Relaxed point defects in Sc2O2S (P21/m)

Each is one defect in a periodic cell, named by the atoms that it adds and removes. Nearby atoms may have rearranged, and its site needn't be the most stable one. Unless it was free, the lattice is the bulk crystal's, which may come from another functional.

Cr in place of one Sc atom (CrO24S12Sc23, charge +3, atomic moments summing to 1.9 μB), loosely relaxed in r2SCAN:
60
Lattice="5.8597 -7.5407 0.1001 2.1308 7.5407 -6.6019 3.7289 7.5407 6.702" pbc="T T T"
O 7.837 0.939 -5.571
S 4.746 4.908 -4.857
O 7.262 2.818 -3.96
O 7.332 -0.914 -3.926
Sc 2.324 4.733 -3.803
Sc 8.177 4.709 -3.758
Cr 7.588 0.959 -3.745
Sc 5.637 -1.097 -2.714
Sc 5.627 2.963 -2.694
Sc 5.761 6.552 -2.694
O 6.492 8.508 -2.558
O 6.249 0.933 -2.478
O 6.528 -2.903 -2.416
O 6.585 4.742 -2.406
S 3.364 8.806 -2.284
S 3.257 -0.969 -1.654
S 9.284 3.342 -1.654
S 3.259 2.587 -1.649
S 3.44 5.951 -1.634
S 9.196 6.528 -1.628
O 6.229 -4.809 -0.728
O 6.31 -1.01 -0.711
Sc 1.297 0.933 -0.709
O 6.341 2.86 -0.716
O 6.315 6.67 -0.715
O 6.282 10.417 -0.706
Sc 7.179 -2.947 -0.47
Sc 6.927 0.91 -0.454
Sc 7.16 8.55 -0.534
Sc 7.18 4.801 -0.437
Sc 7.155 12.304 -0.444
Sc 4.686 -1.094 0.535
Sc 4.7 2.966 0.536
Sc 4.656 -4.754 0.576
Sc 4.685 6.641 0.555
Sc 4.701 10.409 0.629
Sc 10.522 6.592 0.712
O 5.542 -2.921 0.815
O 5.239 0.933 0.756
O 5.571 4.782 0.814
O 5.534 8.524 0.791
O 5.532 12.302 0.853
S 8.422 0.883 1.678
S 2.602 4.305 1.734
S 8.544 8.511 1.695
S 8.51 4.735 1.873
O 5.226 -0.961 2.509
O 5.287 2.861 2.503
O 5.232 6.617 2.526
O 5.272 10.372 2.561
Sc 5.994 0.942 2.767
Sc 6.09 4.754 2.839
Sc 6.074 8.486 2.801
Sc 9.423 2.806 3.931
Sc 3.717 2.929 3.859
Sc 3.608 6.587 3.856
O 4.395 8.468 4.099
O 4.489 4.767 4.17
S 7.035 2.782 4.99
O 4.108 6.651 5.899

Cr in place of one Sc atom (CrO24S12Sc23, charge +2, atomic moments summing to 1 μB), relaxed in r2SCAN:
60
Lattice="5.8597 -7.5407 0.1001 2.1308 7.5407 -6.6019 3.7289 7.5407 6.702" pbc="T T T"
O 7.639 0.946 -5.741
S 4.764 4.673 -4.845
O 7.313 -0.898 -3.985
O 7.334 2.791 -3.981
Sc 2.303 4.75 -3.788
Sc 8.198 0.94 -3.675
Sc 8.18 4.689 -3.676
Sc 5.708 -0.921 -2.673
Sc 5.712 2.821 -2.688
Sc 5.736 6.564 -2.658
O 6.531 4.674 -2.359
O 6.524 8.478 -2.36
O 6.531 -2.758 -2.341
O 6.579 0.944 -2.186
S 3.358 6.458 -1.763
S 3.286 -0.992 -1.685
S 3.273 2.793 -1.696
S 9.22 3.039 -1.648
S 9.182 6.683 -1.634
O 6.302 -4.692 -0.635
O 6.249 -0.858 -0.572
O 6.244 2.732 -0.586
O 6.334 6.585 -0.626
O 6.31 10.379 -0.626
Sc 1.257 0.952 -0.546
Sc 7.156 -2.803 -0.391
Sc 7.165 4.682 -0.408
Sc 7.121 8.488 -0.373
Sc 7.158 12.263 -0.403
Cr 6.67 0.939 -0.311
Sc 4.645 -4.733 0.63
Sc 4.494 2.917 0.639
Sc 4.655 6.565 0.557
Sc 4.656 10.45 0.577
Sc 4.503 -1.077 0.659
O 5.249 0.928 0.728
Sc 10.509 6.626 0.722
O 5.498 4.691 0.816
O 5.407 8.499 0.837
O 5.508 -2.846 0.863
O 5.523 12.298 0.872
S 8.18 0.952 1.214
S 2.578 0.964 1.776
S 2.625 4.798 1.756
S 8.465 4.643 1.875
S 8.448 8.458 1.964
O 5.221 -0.936 2.582
O 5.218 2.79 2.557
O 5.177 6.592 2.557
O 5.163 10.403 2.583
Sc 6.032 4.705 2.866
Sc 5.952 8.5 2.866
Sc 5.976 0.93 2.992
Sc 3.607 2.836 3.94
Sc 3.625 6.531 3.966
Sc 9.475 2.911 4.084
O 4.277 8.491 4.138
O 4.458 4.685 4.217
S 7.053 2.756 4.978
O 4.157 6.602 5.947

Cr in place of one Sc atom (CrO24S12Sc23, charge +4, atomic moments summing to 1 μB), relaxed in r2SCAN:
60
Lattice="5.8597 -7.5407 0.1001 2.1308 7.5407 -6.6019 3.7289 7.5407 6.702" pbc="T T T"
Sc 6.79 2.729 -5.85
O 7.621 0.861 -5.705
S 4.793 4.567 -4.863
O 7.245 -0.981 -3.974
O 7.444 2.712 -3.881
Sc 8.178 0.782 -3.698
Sc 2.357 4.723 -3.724
Sc 8.132 4.656 -3.704
Sc 5.705 2.771 -2.682
Sc 5.726 6.562 -2.665
Sc 5.686 -0.997 -2.629
O 6.492 4.641 -2.364
O 6.444 8.525 -2.397
O 6.561 -2.813 -2.308
O 6.569 0.881 -2.174
S 3.349 6.52 -1.805
S 3.295 -1.221 -1.658
S 3.263 2.758 -1.699
S 9.503 4.341 -1.472
O 6.369 6.585 -0.651
O 6.256 10.429 -0.661
O 6.256 -4.755 -0.608
O 6.258 2.696 -0.601
O 6.23 -0.911 -0.538
Sc 1.22 0.903 -0.532
Sc 7.126 -2.868 -0.354
Sc 7.088 4.644 -0.41
Sc 7.014 8.527 -0.389
Sc 7.115 12.306 -0.362
Cr 6.642 0.883 -0.321
Sc 4.623 6.588 0.502
Sc 4.456 2.904 0.599
Sc 4.644 10.524 0.621
Sc 4.476 -1.133 0.671
O 5.207 0.903 0.719
O 5.416 4.701 0.755
Sc 10.453 6.551 0.755
O 5.34 8.526 0.806
O 5.482 -2.91 0.878
O 5.568 12.3 0.97
S 8.175 0.983 1.13
S 2.552 0.944 1.783
S 2.606 4.818 1.772
S 8.425 4.492 1.946
S 8.438 8.407 1.946
O 5.178 2.842 2.532
O 5.159 6.604 2.504
O 5.223 -0.976 2.611
O 5.201 10.384 2.587
Sc 6.012 4.76 2.756
Sc 5.967 8.486 2.83
Sc 5.835 0.95 2.851
Sc 3.608 2.94 3.899
Sc 3.647 6.48 3.925
Sc 9.559 2.863 4.068
O 4.341 8.443 4.134
O 4.599 4.686 4.208
S 7.201 0.047 4.976
S 7.152 2.165 4.993
O 4.073 6.564 5.929

Cr in place of one Sc atom (CrO24S12Sc23, charge -3, atomic moments summing to 3.4 μB), loosely relaxed in r2SCAN:
60
Lattice="5.8597 -7.5407 0.1001 2.1308 7.5407 -6.6019 3.7289 7.5407 6.702" pbc="T T T"
O 7.444 0.959 -5.955
S 4.707 4.702 -4.858
O 7.337 -0.95 -4.048
O 7.316 2.864 -4.05
Sc 2.296 4.773 -3.822
Cr 8.417 0.957 -3.717
Sc 8.1 4.693 -3.742
Sc 5.767 -0.886 -2.724
Sc 5.76 2.786 -2.714
Sc 5.647 6.57 -2.679
O 6.52 -2.805 -2.397
O 6.545 0.957 -2.391
O 6.497 4.71 -2.381
O 6.466 8.469 -2.391
S 3.312 -0.995 -1.712
S 3.318 2.785 -1.701
S 3.268 6.445 -1.565
S 9.135 6.619 -1.588
S 9.136 2.955 -1.466
O 6.292 -4.661 -0.656
O 6.252 -0.912 -0.67
O 6.252 10.345 -0.664
O 6.261 2.825 -0.646
O 6.264 6.587 -0.638
Sc 7.162 0.942 -0.465
Sc 1.179 0.959 -0.479
Sc 7.131 -2.771 -0.425
Sc 7.103 4.688 -0.409
Sc 7.093 8.467 -0.415
Sc 7.121 12.222 -0.41
Sc 4.602 -4.682 0.605
Sc 4.606 -0.91 0.602
Sc 4.61 2.799 0.609
Sc 4.593 6.585 0.625
Sc 4.617 10.375 0.628
Sc 10.477 6.616 0.717
O 5.465 -2.78 0.818
O 5.467 12.234 0.833
O 5.51 0.942 0.856
O 5.451 4.694 0.868
O 5.457 8.479 0.863
S 2.62 0.95 1.675
S 2.556 4.666 1.812
S 8.426 0.9 1.9
S 8.419 4.708 1.878
S 8.402 8.448 1.886
O 5.162 -0.943 2.59
O 5.188 2.81 2.6
O 5.201 6.589 2.612
O 5.207 10.375 2.606
Sc 5.999 0.927 2.897
Sc 5.998 4.695 2.905
Sc 6.001 8.493 2.911
Sc 3.527 2.803 3.9
Sc 3.582 6.597 3.932
Sc 9.448 2.853 4.034
O 4.36 4.693 4.208
O 4.372 8.488 4.221
S 7.004 2.828 4.993
O 4.155 6.57 5.946

Cr in place of one Sc atom (CrO24S12Sc23, charge -2, atomic moments summing to 4.1 μB), relaxed in r2SCAN:
60
Lattice="5.8597 -7.5407 0.1001 2.1308 7.5407 -6.6019 3.7289 7.5407 6.702" pbc="T T T"
O 7.427 0.953 -5.938
S 4.727 4.656 -4.838
O 7.373 2.862 -4.051
O 7.383 -0.946 -4.041
Cr 7.918 0.961 -3.91
Sc 2.329 4.734 -3.798
Sc 8.142 4.732 -3.735
Sc 5.743 -0.921 -2.719
Sc 5.739 2.83 -2.721
Sc 5.673 6.581 -2.678
O 6.529 -2.806 -2.399
O 6.544 0.96 -2.416
O 6.529 4.715 -2.397
O 6.488 8.475 -2.384
S 3.306 -0.97 -1.693
S 3.314 2.76 -1.695
S 3.291 6.447 -1.571
S 9.143 6.641 -1.594
S 9.148 2.957 -1.458
O 6.256 -0.904 -0.679
O 6.253 2.826 -0.669
O 6.263 10.339 -0.653
O 6.297 -4.667 -0.642
O 6.275 6.584 -0.645
Sc 1.192 0.947 -0.469
Sc 7.158 0.953 -0.46
Sc 7.144 -2.773 -0.428
Sc 7.125 4.689 -0.417
Sc 7.106 8.464 -0.406
Sc 7.135 12.211 -0.399
Sc 4.586 -4.638 0.577
Sc 4.612 -0.9 0.6
Sc 4.615 2.813 0.601
Sc 4.619 6.574 0.63
Sc 4.629 10.359 0.642
Sc 10.466 6.559 0.695
O 5.479 -2.767 0.825
O 5.49 0.952 0.845
O 5.482 4.685 0.87
O 5.472 8.466 0.87
O 5.485 12.222 0.858
S 2.523 0.925 1.76
S 2.575 4.695 1.802
S 8.437 0.94 1.872
S 8.445 4.749 1.874
S 8.413 8.455 1.905
O 5.174 -0.927 2.586
O 5.172 2.813 2.594
O 5.209 6.577 2.619
O 5.218 10.362 2.618
Sc 6.009 0.947 2.891
Sc 6.01 4.685 2.912
Sc 6.007 8.476 2.921
Sc 3.544 2.809 3.921
Sc 3.59 6.584 3.935
Sc 9.456 2.838 4.039
O 4.378 4.69 4.221
O 4.374 8.476 4.234
S 7.015 2.833 4.977
O 4.149 6.563 5.961

Cr in place of one Sc atom (CrO48S24Sc47, charge +1, atomic moments summing to 1.8 μB), relaxed in r2SCAN:
120
Lattice="7.9905 -7.5407 -6.5019 7.9905 7.5407 -6.5019 1.5981 0 13.3039" pbc="T T T"
Sc 13.683 -0.915 -9.204
O 14.527 0.946 -8.794
S 11.275 -0.938 -8.171
S 11.275 2.832 -8.171
O 14.259 -0.82 -7.107
Sc 9.235 -2.812 -7
Sc 9.216 0.946 -6.994
Sc 9.236 4.703 -7
Cr 14.829 0.944 -6.856
Sc 12.525 -0.976 -5.866
Sc 12.526 2.864 -5.867
O 7.607 -6.596 -5.745
O 7.597 -2.837 -5.73
O 13.457 -2.799 -5.688
O 7.575 0.945 -5.722
O 13.362 0.944 -5.683
O 7.599 4.727 -5.729
S 10.58 -2.792 -4.744
S 10.559 0.945 -4.722
S 10.58 4.683 -4.744
O 7.317 -4.735 -3.999
O 7.324 -0.957 -3.985
O 7.325 2.848 -3.984
O 7.317 6.626 -3.999
O 13.178 -0.93 -3.917
O 13.179 2.819 -3.919
Sc 8.173 -6.595 -3.673
Sc 8.143 -2.848 -3.686
Sc 8.12 0.945 -3.691
Sc 8.143 4.739 -3.685
Sc 13.965 0.944 -3.59
Sc 5.694 -4.734 -2.702
Sc 5.697 -0.952 -2.681
Sc 5.697 2.843 -2.681
Sc 11.587 -4.705 -2.61
Sc 11.557 -0.947 -2.575
Sc 11.558 2.837 -2.576
O 6.489 -2.866 -2.359
O 6.487 0.946 -2.386
O 6.488 4.758 -2.358
O 12.39 -2.82 -2.297
O 12.366 0.945 -2.282
S 9.18 -4.598 -1.662
S 3.266 -0.929 -1.691
S 3.266 2.822 -1.69
S 9.18 6.494 -1.663
S 9.137 -0.929 -1.556
S 9.138 2.824 -1.557
S 15.008 -0.904 -1.499
O 6.269 -4.83 -0.605
O 6.273 -0.954 -0.649
O 6.273 2.845 -0.649
O 12.126 -0.939 -0.548
Sc 1.228 0.946 -0.541
O 12.126 2.83 -0.549
Sc 7.126 -2.835 -0.414
Sc 7.115 0.945 -0.42
Sc 7.126 4.726 -0.413
Sc 12.97 -2.831 -0.319
Sc 12.974 0.946 -0.307
Sc 4.617 -0.942 0.597
Sc 4.617 2.832 0.597
Sc 10.454 -4.693 0.663
Sc 10.482 -0.932 0.717
Sc 10.482 2.824 0.717
O 5.467 -2.852 0.813
Sc 16.336 -0.932 0.826
O 5.463 0.945 0.831
O 11.321 -2.824 0.94
O 11.32 4.715 0.939
O 11.34 0.946 0.96
S 8.234 -6.596 1.46
S 2.577 0.946 1.747
S 8.431 -2.862 1.878
S 8.441 0.944 1.877
S 8.431 4.751 1.877
S 14.292 -2.81 1.973
S 14.307 0.945 2.016
O 5.225 -0.953 2.562
O 5.224 2.843 2.563
O 10.998 -4.711 2.665
O 11.057 -0.941 2.693
O 11.058 2.832 2.693
Sc 6.014 -2.837 2.879
Sc 6.017 0.945 2.871
Sc 6.014 4.727 2.879
Sc 11.856 -2.834 2.976
Sc 11.865 0.946 3.002
Sc 11.857 4.726 2.974
Sc 3.597 -0.945 3.891
Sc 9.434 -4.656 4.049
Sc 9.434 -0.928 4.025
Sc 9.435 2.82 4.025
Sc 9.436 6.547 4.049
O 4.4 -2.83 4.205
O 4.402 0.945 4.192
O 10.135 -6.595 4.254
O 10.255 -2.804 4.325
O 10.247 0.946 4.326
O 10.256 4.696 4.324
S 7.016 -4.742 5.004
S 7.015 -0.956 5.034
S 7.015 2.85 5.033
O 4.124 -0.938 5.939
O 4.124 2.829 5.939
O 9.985 -4.704 6.052
O 9.973 -0.936 6.071
O 9.973 2.827 6.071
O 9.985 6.595 6.052
Sc 4.979 -2.819 6.182
Sc 4.962 0.945 6.182
Sc 2.464 -0.956 7.164
Sc 8.344 -4.719 7.328
Sc 8.332 -0.949 7.338
Sc 8.333 2.84 7.339
O 3.277 0.946 7.428
S 6.301 -2.84 8.474
S 6.268 0.945 8.472
O 3.009 -0.938 9.165
Sc 3.822 0.946 9.461

Cr in place of one Sc atom (CrO48S24Sc47, charge -1, atomic moments summing to 3.4 μB), relaxed in r2SCAN:
120
Lattice="7.9905 -7.5407 -6.5019 7.9905 7.5407 -6.5019 1.5981 0 13.3039" pbc="T T T"
Sc 13.724 -0.938 -9.161
O 14.524 0.936 -8.882
S 11.281 -0.946 -8.181
S 11.281 2.82 -8.181
O 14.259 -0.958 -7.127
Sc 9.234 -2.846 -7.019
Sc 9.231 0.936 -7.002
Sc 9.234 4.718 -7.019
Cr 14.856 0.938 -6.907
Sc 12.587 -0.975 -5.88
Sc 12.587 2.848 -5.88
O 7.576 0.936 -5.753
O 7.616 -6.605 -5.722
O 7.605 -2.844 -5.741
O 7.605 4.716 -5.741
O 13.469 -2.848 -5.643
O 13.3 0.937 -5.611
S 10.585 -2.811 -4.763
S 10.585 4.683 -4.762
S 10.518 0.936 -4.693
O 7.343 -4.722 -3.997
O 7.339 -0.956 -4.005
O 7.34 2.828 -4.005
O 7.343 6.594 -3.997
O 13.203 -0.965 -3.907
O 13.203 2.839 -3.907
Sc 8.165 -2.848 -3.689
Sc 8.131 0.936 -3.704
Sc 14.001 0.937 -3.67
Sc 8.166 4.72 -3.69
Sc 8.162 -6.605 -3.642
Sc 5.733 -4.73 -2.659
Sc 5.712 -0.96 -2.685
Sc 5.713 2.832 -2.685
Sc 11.582 -4.711 -2.587
Sc 11.578 -0.943 -2.589
Sc 11.579 2.816 -2.589
O 6.523 -2.835 -2.384
O 6.497 0.936 -2.391
O 6.524 4.708 -2.384
O 12.389 -2.831 -2.288
O 12.39 0.937 -2.295
S 9.206 -4.582 -1.652
S 3.288 -0.954 -1.674
S 3.288 2.829 -1.674
S 9.206 6.458 -1.653
S 9.149 -0.913 -1.563
S 9.15 2.792 -1.564
S 15.007 -0.964 -1.44
O 6.265 -0.949 -0.653
O 6.266 2.822 -0.652
O 6.268 -4.709 -0.625
O 12.12 -0.946 -0.549
Sc 1.25 0.936 -0.5
O 12.12 2.82 -0.549
Sc 7.121 -2.846 -0.408
Sc 7.118 0.937 -0.424
Sc 7.12 4.72 -0.407
Sc 12.966 -2.833 -0.31
Sc 12.981 0.937 -0.322
Sc 4.627 -0.946 0.616
Sc 4.628 2.818 0.617
Sc 10.445 -4.72 0.695
Sc 10.479 -0.943 0.715
Sc 10.48 2.816 0.716
Sc 16.348 -0.938 0.833
O 5.478 -2.82 0.858
O 11.316 -2.833 0.947
O 5.482 0.936 0.851
O 11.315 4.707 0.947
O 11.338 0.936 0.957
S 2.598 0.936 1.762
S 8.411 -6.602 1.883
S 8.443 -2.826 1.878
S 8.444 0.936 1.881
S 8.444 4.699 1.877
S 14.292 -2.851 1.974
S 14.303 0.936 1.971
O 5.22 -0.947 2.59
O 5.22 2.82 2.591
O 11.053 -4.722 2.676
O 11.071 -0.95 2.694
O 11.071 2.822 2.694
Sc 6.023 -2.831 2.894
Sc 6.019 0.936 2.893
Sc 6.024 4.705 2.894
Sc 11.864 -2.845 2.986
Sc 11.883 0.936 2.996
Sc 11.865 4.717 2.986
Sc 3.592 -0.955 3.915
Sc 9.424 -4.739 4
Sc 9.447 -0.952 4.016
Sc 9.447 2.824 4.016
Sc 9.424 6.612 4
O 4.397 -2.836 4.214
O 4.396 0.937 4.214
O 10.259 -6.605 4.319
O 10.24 -2.843 4.309
O 10.253 0.936 4.32
O 10.24 4.715 4.309
S 7.024 -0.943 5.031
S 7.024 2.819 5.031
S 7.017 -4.699 5.062
O 4.13 -0.948 5.96
O 4.13 2.821 5.96
O 9.986 -4.728 6.051
O 9.991 -0.954 6.057
O 9.991 2.826 6.057
O 9.986 6.6 6.05
Sc 4.976 -2.833 6.192
Sc 4.968 0.937 6.19
Sc 2.454 -0.946 7.198
Sc 8.358 -4.731 7.336
Sc 8.348 -0.963 7.327
Sc 8.349 2.835 7.326
O 3.305 0.937 7.434
S 6.301 -2.818 8.476
S 6.29 0.936 8.473
O 3.062 -0.946 9.177
Sc 3.864 0.936 9.474

Cr in place of one Sc atom (CrO48S24Sc47, atomic moments summing to 2.7 μB), relaxed in r2SCAN:
120
Lattice="7.9905 -7.5407 -6.5019 7.9905 7.5407 -6.5019 1.5981 0 13.3039" pbc="T T T"
Sc 13.705 -0.942 -9.155
O 14.487 0.946 -8.788
S 11.279 -0.951 -8.17
S 11.28 2.843 -8.171
O 14.298 -0.939 -7.104
Sc 9.232 -2.827 -7.006
Sc 9.226 0.947 -7
Sc 9.233 4.721 -7.006
Cr 14.858 0.944 -6.877
Sc 12.581 -0.989 -5.893
Sc 12.582 2.881 -5.894
O 7.608 -6.594 -5.732
O 7.598 -2.839 -5.731
O 13.462 -2.84 -5.659
O 7.582 0.947 -5.741
O 13.356 0.946 -5.725
O 7.599 4.732 -5.73
S 10.579 -2.812 -4.754
S 10.58 4.704 -4.754
S 10.554 0.945 -4.71
O 7.316 -4.729 -3.987
O 7.338 -0.949 -3.999
O 7.338 2.842 -3.999
O 7.316 6.621 -3.987
O 13.198 -0.934 -3.931
O 13.197 2.827 -3.932
Sc 8.154 -6.595 -3.657
Sc 8.154 -2.842 -3.685
Sc 8.132 0.946 -3.704
Sc 8.154 4.734 -3.684
Sc 13.993 0.947 -3.647
Sc 5.716 -4.707 -2.652
Sc 5.704 -0.94 -2.69
Sc 5.704 2.832 -2.69
Sc 11.582 -4.705 -2.599
Sc 11.573 -0.937 -2.591
Sc 11.573 2.831 -2.591
O 6.51 -2.827 -2.375
O 6.505 0.947 -2.392
O 6.509 4.72 -2.375
O 12.389 -2.818 -2.297
O 12.389 0.947 -2.297
S 9.187 -4.618 -1.656
S 3.27 -0.93 -1.684
S 3.27 2.822 -1.685
S 9.186 6.517 -1.658
S 9.147 -0.906 -1.565
S 9.147 2.806 -1.565
S 15.003 -0.935 -1.476
O 6.257 -0.935 -0.655
O 6.256 2.828 -0.656
O 6.308 -4.711 -0.602
O 12.122 -0.936 -0.553
O 12.121 2.829 -0.553
Sc 1.228 0.947 -0.529
Sc 7.133 -2.816 -0.406
Sc 7.107 0.947 -0.419
Sc 7.133 4.708 -0.406
Sc 12.96 -2.829 -0.316
Sc 12.979 0.947 -0.319
Sc 4.615 -0.929 0.61
Sc 4.613 2.821 0.61
Sc 10.442 -4.708 0.683
Sc 10.481 -0.933 0.716
Sc 10.48 2.828 0.716
O 5.472 -2.809 0.843
Sc 16.332 -0.927 0.835
O 11.312 -2.825 0.941
O 5.467 0.946 0.85
O 11.313 4.719 0.942
O 11.339 0.947 0.956
S 8.321 -6.597 1.626
S 2.571 0.945 1.756
S 8.437 -2.81 1.888
S 8.448 0.945 1.874
S 8.439 4.702 1.887
S 14.288 -2.832 1.971
S 14.308 0.946 1.981
O 5.218 -0.938 2.581
O 5.218 2.831 2.581
O 11.018 -4.711 2.672
O 11.07 -0.939 2.693
O 11.071 2.834 2.693
Sc 6.017 -2.821 2.885
Sc 6.02 0.946 2.889
Sc 6.018 4.714 2.885
Sc 11.859 -2.836 2.976
Sc 11.881 0.948 2.993
Sc 11.86 4.731 2.976
Sc 3.591 -0.942 3.903
Sc 9.422 -4.68 4.025
Sc 9.444 -0.932 4.019
Sc 9.444 2.827 4.018
Sc 9.423 6.575 4.024
O 4.397 -2.829 4.205
O 4.396 0.947 4.207
O 10.172 -6.594 4.275
O 10.25 -2.817 4.319
O 10.257 0.947 4.321
O 10.251 4.711 4.319
S 7.012 -4.711 5.027
S 7.02 -0.936 5.033
S 7.021 2.831 5.033
O 4.121 -0.936 5.948
O 4.121 2.829 5.948
O 9.976 -4.711 6.048
O 9.976 6.604 6.048
O 9.987 -0.941 6.065
O 9.987 2.835 6.065
Sc 4.969 -2.819 6.185
Sc 4.966 0.947 6.189
Sc 2.451 -0.939 7.184
Sc 8.341 -4.721 7.337
Sc 8.344 -0.949 7.331
Sc 8.345 2.842 7.331
O 3.299 0.947 7.436
S 6.297 -2.813 8.472
S 6.281 0.946 8.48
O 3.028 -0.935 9.172
Sc 3.839 0.947 9.473
